Relaxed structures: Pd3Ba on amorphous ZrO2

The learned potential PET-MAD made the oxide and the electrode by melting and quenching. DFT then relaxed the atoms toward forces of 0.1 eV/Å.

A periodic stack of oxide and electrode (Ba11O84Pd34Zr42), relaxed in r2SCAN:
171
Lattice="10.5 0 0 0 10.5 0 0 0 25.1033" pbc="T T T"
O 8.524 0.695 0.141
Zr 4.721 5.634 0.091
O 3.116 6.941 0.223
Zr 3.314 2.064 0.319
O 6.71 5.087 0.308
Zr 4.165 8.885 0.275
Zr 1.042 5.931 0.543
Zr 9.257 9.128 0.945
O 3.227 0.031 1.074
Zr 9.994 2.184 1.099
O 7.932 7.477 1.202
Zr 6.717 0.914 1.321
O 0.473 4.084 1.297
O 5.114 2.44 1.476
O 0.219 7.636 1.455
O 0.106 0.198 1.602
O 7.913 2.692 1.703
O 5.184 8.129 1.879
O 4.853 5.332 2.119
O 7.672 9.765 2.131
Zr 6.794 4.361 2.216
O 2.492 2.295 2.287
O 2.036 5.805 2.447
O 2.558 8.479 2.54
Zr 1.862 10.388 2.623
Zr 7.03 7.948 3.008
Zr 3.843 6.938 3.067
O 10.281 2.456 3.203
O 5.811 0.734 3.251
Zr 1.279 3.942 3.339
O 7.573 5.814 3.33
Zr 4.294 2.255 3.451
Zr 0.795 7.362 3.513
O 10.422 5.442 3.819
O 9.091 7.858 3.807
O 6.035 3.539 3.953
O 0.624 9.417 4.029
O 3.01 0.597 4.159
O 3.232 3.881 4.287
O 5.368 7.406 4.326
O 8.507 0.667 4.385
O 2.538 7.022 4.694
O 7.244 9.058 5.005
Zr 6.544 0.567 5.119
Zr 8.905 6.089 5.056
Zr 9.597 2.254 5.169
Zr 9.45 9.517 5.227
O 0.95 3.271 5.38
O 4.806 1.853 5.464
O 8.743 4.135 5.71
O 0.154 7.149 5.732
Zr 6.484 3.931 5.878
O 6.928 5.985 5.987
Zr 3.395 0.264 6.11
O 10.249 0.705 6.234
O 7.374 2.089 6.27
Zr 2.951 3.583 6.298
Zr 5.897 7.846 6.338
O 5.255 9.941 6.405
Zr 2.106 7.297 6.707
O 2.197 9.34 6.75
O 4.869 4.05 7.022
O 4.144 7.301 7.025
O 2.673 1.776 7.183
O 2.201 5.186 7.2
Pd 9.424 7.935 7.379
Ba 10.336 4.458 8.198
Pd 7.229 6.478 8.191
Ba 0.807 0.247 8.594
Ba 6.113 1.727 8.786
Pd 7.944 9.093 9.101
Ba 4.056 5.734 9.246
Pd 0.965 7.581 9.259
Pd 9.068 6.55 10.037
Pd 8.859 0.951 10.282
Pd 6.963 4.667 10.315
Pd 3.968 1.016 10.624
Pd 6.509 7.459 10.712
Pd 2.171 3.229 10.825
Pd 9.562 3.555 10.806
Pd 0.878 5.619 11.093
Pd 6.591 10.224 11.197
Pd 4.261 8.928 11.458
Pd 4.735 3.38 11.678
Pd 7.136 2.353 11.864
Pd 1.854 7.954 11.859
Ba 9.303 8.905 12.053
Ba 1.699 0.602 12.378
Pd 9.532 1.89 12.886
Ba 7.994 5.322 13.024
Pd 0.808 3.935 13.064
Ba 3.856 5.975 13.052
Pd 5.009 0.873 13.179
Pd 6.259 8.554 13.296
Pd 0.545 6.414 13.788
Pd 7.551 0.373 13.902
Pd 3.155 2.749 13.917
Pd 5.852 3.328 14.208
Pd 3.871 9.113 14.266
Pd 1.238 8.745 14.448
Pd 10.039 0.185 14.988
Pd 0.624 2.555 15.237
Pd 8.331 2.655 15.195
Pd 2.277 0.492 15.398
Pd 5.541 7.108 15.436
Pd 9.869 4.843 15.527
Pd 7.09 5.044 16.044
Ba 8.484 8.311 16.039
Ba 5.415 1.17 16.416
Ba 2.967 4.38 16.506
Zr 9.706 5.209 17.97
O 4.071 6.216 17.994
O 4.539 3.028 18.096
O 9.714 7.221 18.204
Zr 6.092 6.385 18.331
O 6.572 8.3 18.339
O 4.35 10.24 18.625
O 1.252 5.153 18.683
O 0.627 10.099 18.671
O 7.767 5.034 18.752
O 7.097 1.224 18.855
O 9.776 3.275 18.992
Zr 2.459 10.417 19.337
Zr 7.801 2.977 19.524
Zr 10.296 8.552 19.519
Zr 6.19 9.976 19.509
O 2.301 1.94 19.606
Zr 3.077 6.386 19.674
O 2.087 8.196 19.841
Zr 4.268 2.731 19.97
Zr 0.965 3.61 20.118
O 8.503 9.285 20.163
O 6.091 3.788 20.338
O 5.094 6.594 20.273
O 2.938 4.46 20.467
O 5.175 1.078 20.831
O 10.413 4.955 21.162
O 5.513 9.159 21.21
O 2.238 10.36 21.392
O 8.171 2.726 21.529
O 0.027 8.176 21.573
O 3.044 6.703 21.932
O 4.309 3.139 22.13
O 1.324 2.96 22.163
Zr 5.266 7.425 22.25
Zr 1.981 8.504 22.212
Zr 8.684 9.022 22.199
Zr 6.3 3.799 22.358
O 7.338 7.476 22.421
O 9.897 0.404 22.536
Zr 3.004 4.577 22.624
Zr 5.183 0.308 22.718
O 7.244 10.383 22.658
O 7.896 4.986 23.005
O 5.023 5.375 23.005
Zr 1.363 0.978 23.093
Zr 9.969 4.554 23.059
O 4.059 8.949 23.202
Zr 8.35 1.512 23.268
O 6.368 2.142 23.534
O 3.452 1.129 23.613
O 1.361 5.268 23.699
O 1.432 9.498 23.778
O 9.546 2.898 24.188
O 8.968 8.511 24.189
Zr 7.779 6.664 24.389
O 5.653 7.368 24.425
O 9.683 5.909 24.624
O 3.5 4.032 24.702
O 1.308 1.827 24.938
O 5.613 10.39 25.026

A periodic stack of oxide and electrode (Ba11O84Pd34Zr42), relaxed in r2SCAN:
171
Lattice="10.5 0 0 0 10.5 0 0 0 25.7456" pbc="T T T"
O 2.654 8.737 0.027
Zr 6.598 5.515 0.068
Zr 6.736 0.981 0.34
Zr 1.665 2.984 0.339
O 5.45 9.757 0.252
O 2.657 1.153 0.535
Zr 9.013 3.261 0.562
O 0.234 4.583 0.898
O 2.707 6.521 1.341
O 10.469 2.035 1.373
O 10.342 7.185 1.431
Zr 8.807 8.767 1.376
O 7.379 2.713 1.534
O 8.24 5.091 1.527
O 5.507 5.088 1.819
O 2.983 3.365 1.873
Zr 1.779 8.395 1.925
O 5.464 1.143 2.038
O 0.13 9.638 2.02
O 8.178 0.138 2.262
Zr 3.532 1.346 2.508
O 7.721 7.76 2.63
O 3.176 9.771 2.6
Zr 3.468 5.184 2.804
Zr 10.185 5.565 2.762
Zr 10.217 0.83 3.075
Zr 6.942 4.327 3.076
O 1.601 1.537 3.543
O 1.502 5.249 3.578
Zr 6.863 0.685 3.776
O 5.73 9.452 3.808
O 8.937 4.415 3.912
O 1.863 8.034 3.91
O 6.362 2.704 4.01
O 4.016 6.77 4.033
O 8.796 1.679 4.268
O 4.388 4.239 4.387
O 9.934 6.774 4.425
Zr 3.851 8.85 4.447
O 4.045 1.197 4.459
Zr 7.016 7.941 4.513
O 6.804 5.769 4.672
O 8.072 9.621 4.846
O 0.227 10.359 4.953
Zr 1.318 6.669 5.418
Zr 2.01 0.99 5.467
Zr 5.065 2.665 5.674
Zr 8.75 5.423 5.73
O 5.366 7.892 5.816
Zr 4.735 5.868 5.858
O 2.928 9.783 5.91
O 6.639 1.269 6.006
Zr 9.621 9.128 6.149
Zr 8.767 1.852 6.256
O 2.733 5.407 6.279
O 8.217 7.42 6.332
O 0.438 2.176 6.442
O 3.119 2.433 6.524
O 0.144 5.195 6.495
O 8.353 3.713 6.716
O 5.469 4.249 6.828
O 0.573 7.936 6.754
Zr 1.63 3.763 7.12
O 9.035 0.101 7.379
Ba 6.337 9.335 7.904
Pd 3.288 6.679 8.084
Ba 10.157 6.354 9.225
Pd 1.93 3.723 9.534
Ba 5.43 4.667 9.506
Ba 9.807 1.097 9.936
Pd 4.115 8.046 10.209
Ba 3.322 0.713 10.383
Pd 7.079 1.973 10.511
Pd 1.211 8.669 10.543
Pd 6.478 9.89 10.692
Pd 2.366 6.029 10.783
Pd 6.678 7.264 10.868
Pd 8.948 8.647 11.158
Pd 0.566 4.068 11.7
Pd 8.424 5.44 11.816
Pd 3.435 3.466 11.998
Pd 6.144 3.881 12.313
Pd 4.667 6.223 12.286
Pd 8.707 2.918 12.442
Pd 0.157 6.87 12.379
Pd 5.369 1.298 12.458
Pd 5.071 8.865 12.662
Pd 7.873 0.378 12.775
Pd 2.55 8.043 12.761
Pd 3.091 0.187 13.355
Ba 0.148 9.972 13.484
Pd 2.318 5.299 13.558
Pd 1.491 2.458 13.714
Pd 10.14 4.815 14.098
Ba 7.473 7.432 14.117
Pd 4.839 4.764 14.496
Pd 7.614 4.456 14.551
Pd 4.062 2.306 14.652
Pd 3.99 7.27 14.832
Pd 5.53 10.28 14.825
Pd 6.719 2.065 14.872
Pd 9.488 2.256 14.883
Pd 1.11 7.108 15.09
Pd 8.273 10.282 15.383
Ba 2.925 9.667 16.243
Ba 1.53 4.125 16.361
Pd 9.932 8.517 16.533
Ba 5.802 4.49 17.137
Ba 7.827 1.074 17.832
O 7.446 8.713 18.548
O 4.069 9.44 18.633
O 0.486 4.954 18.857
Zr 9.438 8.386 18.923
O 3.131 4.509 19.133
O 5.422 2.648 19.22
O 1.187 8.061 19.315
O 8.144 3.39 19.355
Zr 5.816 8.953 19.594
Zr 1.967 6.136 19.656
O 9.411 10.253 19.738
O 8.88 6.495 19.978
Zr 9.537 4.571 20.112
Zr 2.656 9.344 20.09
Zr 3.695 2.933 20.185
O 2.519 1.08 20.26
O 3.466 7.32 20.455
O 6.694 0.018 20.588
Zr 6.636 3.174 20.802
O 6.201 7.41 20.826
O 5.077 4.378 21.34
O 4.387 9.47 21.271
O 1.244 5.992 21.507
Zr 8.636 10.427 21.596
O 10.416 3.601 21.743
O 1.292 9.637 21.696
O 4.978 2.072 21.832
O 7.948 4.58 21.785
O 9.214 8.448 21.809
Zr 7.988 6.729 21.908
O 2.576 3.173 22.004
Zr 1.527 1.134 22.1
O 7.618 1.903 22.09
Zr 4.538 7.36 22.241
Zr 5.529 0.229 22.468
O 10.015 1.096 22.552
Zr 0.62 7.865 22.812
Zr 1.38 4.506 23.017
O 9.692 6.234 23.087
O 7.22 9.788 23.083
Zr 8.947 3.017 23.204
O 2.639 7.842 23.233
Zr 4.487 3.617 23.335
O 3.817 5.649 23.277
O 6.509 6.955 23.266
O 2.893 0.669 23.404
O 4.809 9.037 23.647
O 0.297 3.157 24.329
O 5.346 1.258 24.436
O 1.345 5.898 24.542
O 2.845 3.636 24.585
O 5.882 4.135 24.589
O 10.451 8.185 24.606
Zr 6.563 8.557 24.709
O 8.55 4.621 24.758
O 8.236 1.993 24.896
Zr 3.148 6.855 25.05
Zr 3.7 10.356 25.082
Zr 9.885 6.255 25.217
O 5.178 6.938 25.494
O 7.965 7.214 25.622
O 7.927 9.827 25.629

A periodic stack of oxide and electrode (Ba11O84Pd34Zr42), relaxed in r2SCAN:
171
Lattice="10.5 0 0 0 10.5 0 0 0 24.4734" pbc="T T T"
O 5.487 2.093 0.004
Zr 7.507 9.313 0.015
O 2.911 1.915 0.056
Zr 3.892 3.883 0.199
O 5.575 5.148 0.3
Zr 7.619 2.048 0.432
O 9.522 2.999 0.39
O 1.634 7.972 0.459
O 9.583 8.75 0.743
O 0.825 0.566 0.838
O 2.872 5.413 1.087
O 5.962 10.3 1.068
O 8.478 0.409 1.202
O 7.908 5.809 1.22
O 3.371 10.125 1.361
O 0.111 5.677 1.572
O 1.278 3.154 1.734
Zr 5.911 6.52 1.837
O 4.505 7.929 1.85
O 7.239 8.163 1.989
Zr 2.516 1.446 2.16
O 7.41 3.032 2.209
O 3.965 3.278 2.269
Zr 9.678 3.746 2.343
Zr 2.355 8.475 2.25
Zr 9.982 10.399 2.438
Zr 9.109 7.04 2.461
Zr 2.248 4.688 2.932
Zr 5.318 9.593 2.928
O 0.194 8.36 3.068
Zr 5.725 2.391 3.221
O 1.586 10.371 3.163
O 4.221 0.852 3.343
O 9.97 1.907 3.285
O 2.301 6.721 3.303
O 8.771 5.199 3.444
O 6.678 0.664 3.663
O 5.817 6.139 3.719
O 0.463 4.291 4.07
O 3.583 8.864 4.1
O 2.278 2.232 4.219
O 9.063 9.995 4.171
O 8.76 7.32 4.619
O 6.194 8.856 4.72
O 3.115 4.889 4.817
Zr 2.605 0.036 5.047
O 5.611 3.141 4.957
Zr 0.403 2.441 5.203
Zr 2.779 7.046 5.241
Zr 9.474 5.384 5.362
Zr 10.28 8.653 5.358
Zr 7.471 10.305 5.378
Zr 6.343 6.945 5.522
O 0.67 6.606 5.647
O 0.64 0.512 5.731
Zr 3.557 3.19 5.91
O 7.392 5.23 5.882
O 1.838 8.788 5.879
O 9.262 3.388 6.077
O 3.742 1.123 6.221
O 4.502 6.827 6.303
O 7.186 1.366 6.611
O 8.889 9.444 6.612
O 1.683 3.185 6.693
Zr 6.99 3.406 6.751
O 4.903 3.623 7.365
Pd 10.262 6.905 7.649
Pd 7.594 8.067 7.756
Ba 9.618 0.586 8.409
Ba 4.91 1.06 8.477
Pd 7.871 5.515 8.482
Ba 4.672 5.814 8.899
Ba 0.611 3.952 9.095
Pd 7.506 3.106 9.467
Pd 3.232 8.884 9.673
Pd 5.892 8.749 9.809
Pd 0.639 8.856 9.959
Pd 9.738 6.43 10.159
Pd 8.493 8.723 10.262
Pd 1.926 6.537 10.364
Pd 7.249 0.519 10.483
Pd 1.843 0.611 10.653
Pd 4.499 0.194 11.216
Pd 3.175 2.735 11.441
Pd 5.836 2.526 11.596
Ba 7.328 5.543 11.713
Pd 9.925 0.04 11.851
Pd 8.442 2.361 11.914
Pd 0.525 2.641 11.913
Pd 3.015 5.134 12.338
Pd 10.297 7.928 12.315
Pd 0.406 5.346 12.353
Ba 2.952 8.509 12.653
Ba 6.875 9.627 13.126
Pd 1.554 0.616 13.456
Pd 4.187 1.506 13.579
Pd 5.106 4.101 13.599
Pd 9.212 4.024 13.841
Pd 6.94 2.145 14.224
Pd 9.061 6.67 14.24
Pd 9.577 1.473 14.258
Pd 6.38 6.607 14.348
Pd 9.493 9.387 14.44
Pd 3.789 6.16 14.652
Ba 1.896 3.388 14.879
Pd 5.224 0.272 15.574
Ba 1.131 8.139 15.815
Pd 4.923 8.22 15.797
Ba 7.192 4.639 16.22
Pd 7.677 8.267 16.174
Zr 3.765 6.144 17.338
Ba 7.573 0.867 17.401
O 1.759 5.969 17.438
O 4.512 4.315 17.479
O 2.238 9.522 17.828
Zr 4.339 9.633 18.012
O 10.136 7.968 18.116
O 4.897 1.183 18.233
O 7.074 3.292 18.381
O 4.48 7.418 18.692
O 9.768 4.31 18.803
O 7.063 6.107 18.924
Zr 8.028 8.126 18.883
O 6.267 9.375 18.934
Zr 4.957 3.02 18.951
Zr 0.457 6.149 18.975
Zr 0.742 9.468 19.157
O 1.049 1.161 19.39
O 9.131 9.891 19.702
Zr 7.917 4.388 19.856
O 1.587 7.612 19.907
Zr 0.392 2.925 19.983
O 3.362 2.584 20.206
O 1.33 4.742 20.23
O 4.19 5.116 20.233
O 9.307 6.676 20.176
O 3.723 9.894 20.172
Zr 5.553 6.509 20.373
O 6.21 3.442 20.636
O 9.114 2.559 20.783
O 6.874 0.807 20.886
O 7.178 8.168 20.873
Zr 5.628 9.661 21.083
O 1.145 9.803 21.116
Zr 2.61 0.846 21.159
Zr 8.811 0.534 21.509
O 4.536 7.82 21.474
Zr 2.825 4.332 21.6
O 7.27 5.632 21.611
Zr 2.481 8.098 21.67
O 1.442 2.533 21.825
O 4.479 0.929 22.131
Zr 8.877 7.302 22.058
Zr 6.023 2.327 22.268
O 2.556 6.228 22.488
O 4.407 3.688 22.69
O 0.516 7.709 22.682
O 9.003 9.29 22.678
O 10.367 0.894 22.953
O 2.634 9.814 23.019
O 7.58 0.846 23.233
O 5.775 9.475 23.169
O 7.42 3.407 23.289
O 9.558 5.726 23.303
O 1.799 4.175 23.639
O 7.434 7.42 23.615
Zr 7.498 5.343 23.793
Zr 0.408 9.505 23.766
Zr 0.824 2.349 24.058
Zr 4.407 0.179 24.17
Zr 1.047 6.108 24.151

A periodic stack of oxide and electrode (Ba11O84Pd34Zr42), relaxed in r2SCAN:
171
Lattice="10.5 0 0 0 10.5 0 0 0 25.1223" pbc="T T T"
O 6.354 4.032 0.019
Zr 7.933 5.469 0.123
Zr 7.436 8.916 0.101
Zr 3.82 9.853 0.134
O 8.316 0.245 0.162
O 8.847 3.375 0.2
Zr 6.915 1.965 0.334
Zr 4.437 6.331 0.503
O 2.431 6.441 0.626
O 0.089 1.602 1.024
O 8.473 7.444 1.186
O 0.767 4.059 1.272
O 2.753 0.382 1.422
O 4.162 8.325 1.419
O 5.26 1.819 1.477
O 0.07 9.451 1.546
O 3.683 4.515 1.702
O 0.4 6.766 1.871
O 8.139 4.813 2.142
O 6.519 9.374 2.095
O 7.844 1.903 2.242
Zr 9.497 3.187 2.212
O 5.668 6.431 2.207
Zr 1.874 5.4 2.368
Zr 1.155 0.534 2.569
Zr 4.152 2.778 2.771
Zr 9.635 8.031 2.819
Zr 5.016 8.184 3.307
Zr 7.018 0.389 3.408
O 2.409 1.968 3.54
Zr 6.856 5.446 3.562
O 3.055 6.976 3.56
O 10.315 1.829 3.672
O 10.456 4.423 3.693
O 5.362 4.049 3.942
O 8.724 9.657 3.929
O 8.189 6.984 4.031
O 5.42 1.552 4.101
O 2.647 4.39 4.246
O 0.908 9.841 4.278
O 0.22 7.188 4.539
O 6.211 9.381 4.669
O 5.579 6.712 4.806
O 3.763 9.204 4.804
Zr 1.076 3.124 4.874
Zr 2.072 8.1 4.956
O 7.897 1.426 5.125
O 7.79 4.371 5.121
Zr 9.777 0.47 5.34
Zr 4.049 5.43 5.299
Zr 9.55 5.59 5.365
Zr 6.235 2.695 5.56
Zr 7.801 8.405 5.718
O 2.808 6.689 6.229
O 0.51 1.745 6.253
O 0.451 4.554 6.278
O 5.06 4.192 6.521
O 9.049 9.669 6.644
Zr 4.852 9.832 6.57
O 8.611 6.782 6.664
O 5.5 1.22 6.82
O 6.393 8.664 7.159
Ba 6.58 5.875 8.193
Ba 1.411 6.449 8.44
Pd 3.244 9.61 8.683
Ba 0.453 2.168 9.221
Ba 7.996 9.646 9.252
Ba 4.685 1.958 9.496
Pd 4.512 7.549 9.819
Pd 0.589 9.238 10.018
Pd 8.93 4.47 10.328
Pd 9.598 6.986 10.338
Pd 6.279 4.064 10.512
Pd 3.749 5.051 10.473
Pd 1.129 4.795 10.919
Pd 8.084 2.003 10.983
Pd 2.324 0.315 11.161
Pd 4.929 9.912 11.325
Pd 2.707 2.858 12.03
Pd 10.178 0.498 12.091
Ba 2.424 7.543 12.111
Pd 7.525 10.197 12.175
Ba 6.586 7.132 12.255
Pd 10.223 3.129 12.462
Pd 9.704 8.44 12.483
Pd 5.737 1.802 12.694
Pd 7.608 4.154 12.748
Pd 9.77 5.776 12.743
Pd 4.898 4.52 12.784
Pd 3.546 0.525 13.569
Pd 8.296 1.739 13.806
Pd 1.465 4.631 13.831
Pd 1.162 9.771 13.945
Pd 5.969 9.587 14.268
Pd 3.636 3.128 14.578
Pd 8.852 9.827 14.624
Pd 3.503 8.595 14.705
Pd 3.591 5.918 14.762
Pd 9.121 4.204 14.941
Pd 6.367 3.374 14.979
Ba 0.834 1.987 15.471
Ba 0.301 7.04 15.667
Ba 6.286 6.205 15.976
Ba 5.057 0.995 16.362
Pd 8.152 1.737 16.429
Pd 7.385 9.162 16.745
Pd 9.844 9.968 17.081
O 5.58 7.28 18.308
O 7.883 5.804 18.423
O 1.001 10.203 18.399
O 0.978 3.114 18.5
O 7.456 2.255 18.594
O 0.618 6.702 18.697
O 3.369 1.405 18.83
Zr 7.914 0.253 18.891
O 5.914 10.227 18.927
O 5.255 4.396 19.166
Zr 7.316 4.038 19.306
Zr 7.403 7.467 19.281
O 3.121 8.275 19.255
Zr 1.099 1.386 19.525
Zr 0.662 4.865 19.469
Zr 1.06 8.554 19.502
Zr 4.301 6.54 19.583
Zr 4.141 10.178 19.827
Zr 3.873 3.082 19.929
O 2.781 4.994 19.889
O 8.751 9.039 19.851
O 9.668 1.274 20.119
O 9.259 4.357 20.226
O 5.984 6.712 20.776
O 2.206 10.19 20.808
O 2.046 2.54 20.992
O 4.583 1.384 21.142
O 7.381 0.327 21.256
O 7.038 3.444 21.273
O 8.536 7.043 21.355
O 0.735 5.38 21.46
O 0.482 8.542 21.485
O 3.56 7.048 21.565
O 4.829 9.24 21.577
Zr 8.619 1.957 21.772
O 4.128 3.867 21.837
Zr 8.924 9.074 21.926
Zr 9.239 5.339 22.122
Zr 2.602 5.354 22.287
Zr 2.493 8.78 22.495
Zr 5.742 0.374 22.65
Zr 5.541 7.399 22.722
O 9.556 0.367 22.794
Zr 2.917 2.051 22.82
O 9.724 3.333 22.782
O 7.027 8.917 23.038
Zr 5.87 3.851 23.052
O 7.45 5.282 23.193
O 3.461 0.076 23.294
O 1.713 6.91 23.314
O 7.156 1.951 23.353
O 2.111 3.879 23.648
O 4.611 5.587 23.594
O 4.755 2.219 23.724
O 1.19 1.494 23.856
O 4.069 8.146 23.948
O 9.471 8.591 24.121
O 9.848 5.725 24.26
O 1.561 9.208 24.399
Zr 0.353 3.24 24.535
Zr 10.348 0.016 24.695
O 5.764 10.392 24.745
O 6.378 7.063 24.784
Zr 0.609 7.328 24.95

A periodic stack of oxide and electrode (Ba11O84Pd34Zr42), relaxed in r2SCAN:
171
Lattice="10.5 0 0 0 10.5 0 0 0 24.6438" pbc="T T T"
Zr 4.803 0.552 0.052
Zr 2.169 2.641 0.22
Zr 9.741 0.196 0.252
Zr 10.069 5.628 0.528
Zr 7.386 2.81 0.648
O 3.385 4.207 0.691
O 0.863 9.356 0.822
O 6.137 6.832 0.917
O 3.458 9.255 0.944
O 0.743 1.442 1.151
O 3.598 6.654 1.215
O 6.006 9.469 1.236
O 0.899 4.004 1.308
O 8.776 4.2 1.494
O 1.049 6.708 1.494
O 8.593 9.251 1.483
O 3.421 1.45 1.617
O 6.017 1.457 1.659
O 8.648 1.507 1.93
O 6.164 3.969 2
O 9.013 6.666 2.245
Zr 2.06 10.351 2.207
Zr 2.338 5.267 2.294
Zr 4.822 8.095 2.276
Zr 7.226 0.012 2.623
Zr 7.389 5.505 2.631
Zr 10.278 2.656 2.784
Zr 4.939 2.549 3.214
Zr 9.537 8.37 3.242
O 3.735 4.181 3.346
O 1.131 1.226 3.536
O 3.556 9.436 3.468
O 5.834 6.605 3.601
O 0.952 8.898 3.594
O 6.117 9.095 3.75
O 0.826 4.496 3.759
O 3.091 6.61 3.832
O 8.712 10.125 3.942
O 6.396 1.213 4.205
O 7.918 4.715 4.308
O 3.748 1.508 4.492
O 9.552 2.206 4.627
Zr 4.573 5.415 4.891
O 8.572 7.621 4.871
Zr 2.42 8.246 4.954
O 5.284 3.528 5.193
Zr 4.862 10.385 5.158
Zr 6.686 7.869 5.509
Zr 0.83 1.035 5.567
Zr 8.088 0.993 5.663
Zr 1.107 4.881 5.683
O 4.437 8.344 5.778
O 2.161 10.02 5.931
O 1.644 2.826 5.988
O 1.272 6.938 5.956
O 6.159 5.939 6.138
O 6.826 9.857 6.159
Zr 7.906 4.544 6.294
O 3.182 4.879 6.281
O 9.745 0.209 6.43
Zr 3.68 2.692 6.391
O 9.899 4.776 6.682
O 4.748 0.945 6.835
O 7.641 2.63 6.782
Ba 9.973 8.313 7.464
Pd 7.221 6.415 8.11
Pd 7.205 9.227 8.518
Ba 3.868 9.433 8.508
Pd 1.255 0.586 8.594
Pd 3.09 2.448 8.846
Ba 6.351 2.018 9.161
Ba 4.264 5.497 9.415
Pd 9.253 0.455 9.453
Ba 10.357 4.468 9.546
Pd 8.673 7.353 10.067
Pd 6.003 7.705 10.431
Pd 7.362 5.128 10.566
Pd 0.638 1.973 10.76
Pd 3.025 0.622 10.929
Pd 5.542 10.365 10.998
Pd 2.894 3.408 11.25
Pd 8.009 9.616 11.271
Ba 0.581 9.107 11.609
Pd 5.556 3.637 11.819
Pd 2.213 6.107 11.754
Pd 3.724 8.348 11.764
Pd 9.877 6.172 12.238
Ba 8.492 2.002 12.499
Pd 5.087 6.165 12.537
Pd 7.523 7.453 12.683
Pd 0.775 4.056 12.895
Pd 4.524 1.501 12.979
Pd 1.828 1.637 13.21
Pd 7.632 4.834 13.232
Pd 5.613 9.374 13.539
Pd 3.362 4.381 13.627
Pd 2.984 9.836 13.864
Pd 8.161 9.752 14.103
Pd 0.3 10.251 14.447
Pd 5.633 3.592 14.533
Pd 9.739 7.722 14.478
Pd 6.463 1.098 14.77
Pd 10.463 2.482 14.906
Ba 2.147 7.025 14.902
Pd 9.778 5.098 14.96
Ba 6.589 6.674 15.447
Pd 8.013 3.168 15.528
Ba 3.068 2.096 15.965
Ba 9.239 0.267 17.012
Zr 9.786 4.43 17.462
O 1.689 0.729 18.046
O 1.436 4.054 17.957
O 2.58 7.572 18.008
O 6.481 6.86 18.11
O 9.823 2.45 18.34
O 10.455 6.215 18.333
O 4.708 9.948 18.434
Zr 2.604 9.485 18.648
O 8.02 4.458 18.678
O 4.163 5.132 18.784
O 7.177 1.092 18.925
Zr 2.273 5.722 18.931
Zr 6.134 8.552 19.103
Zr 1.265 2.409 19.233
Zr 6.03 5.285 19.356
O 3.423 2.072 19.586
O 0.755 9.174 19.574
Zr 5.275 1.132 19.702
Zr 8.224 2.665 19.722
O 8.191 8.54 19.666
Zr 10.056 7.516 19.823
O 6.077 3.166 19.964
O 5.082 7.42 20.32
O 2.173 4.133 20.619
O 1.415 6.622 20.59
O 3.143 9.612 20.632
O 10.263 3.399 20.657
O 6.08 9.842 20.81
O 9.014 0.848 21.046
O 1.377 1.352 21.091
O 9.442 6.061 21.161
O 6.471 5.291 21.34
Zr 8.112 9.616 21.549
O 4.913 1.635 21.632
Zr 1.159 9.82 21.615
Zr 3.063 2.561 21.705
O 9.946 8.689 21.699
O 8.029 3.078 21.786
Zr 0.73 5.13 21.902
Zr 4.424 8.532 21.965
Zr 6.06 3.278 22.182
Zr 9.95 2.234 22.361
O 7.119 7.755 22.495
Zr 8.03 5.799 22.569
O 4.22 4.055 22.747
O 2.398 8.846 22.89
O 1.371 3.233 23.023
O 0.272 0.418 23.178
O 9.648 4.607 23.309
O 4.109 6.94 23.297
O 5.333 9.538 23.452
O 3.242 1.405 23.621
O 1.151 6.247 23.618
O 8.222 9.933 23.627
O 6.112 1.973 23.891
O 6.692 4.561 23.897
O 8.972 2.035 24.148
O 8.655 6.841 24.291
Zr 4.763 5.434 24.396
Zr 7.211 8.348 24.467
Zr 2.193 7.782 24.632
